Relaxed surfaces of LaCoSi (P4/nmm)

Miller indices refer to the conventional cell with roughly a = 4.1 Å, c = 7.0 Å. A slab's termination, or an adsorbate's site, needn't be the most stable one. Unless it was free, the lattice is the bulk crystal's, which may come from another functional.

A (001) slab (8 Co, 8 La and 8 Si atoms), relaxed in r2SCAN:
24
Lattice="5.6739 0 0 0 5.7901 0 0 0 27.5114" pbc="T T F"
La 4.255 0 7.819
La 1.418 2.895 7.819
Si 1.418 0 8.907
Si 4.255 2.895 8.907
Co 0 1.448 10.049
Co 2.837 1.448 10.049
Co 0 4.343 10.049
Co 2.837 4.343 10.049
Si 4.255 0 11.202
Si 1.418 2.895 11.202
La 1.418 0 12.305
La 4.255 2.895 12.305
La 4.255 0 15.207
La 1.418 2.895 15.207
Si 1.418 0 16.309
Si 4.255 2.895 16.309
Co 0 1.448 17.462
Co 2.837 1.448 17.462
Co 0 4.343 17.462
Co 2.837 4.343 17.462
Si 4.255 0 18.604
Si 1.418 2.895 18.604
La 1.418 0 19.692
La 4.255 2.895 19.692
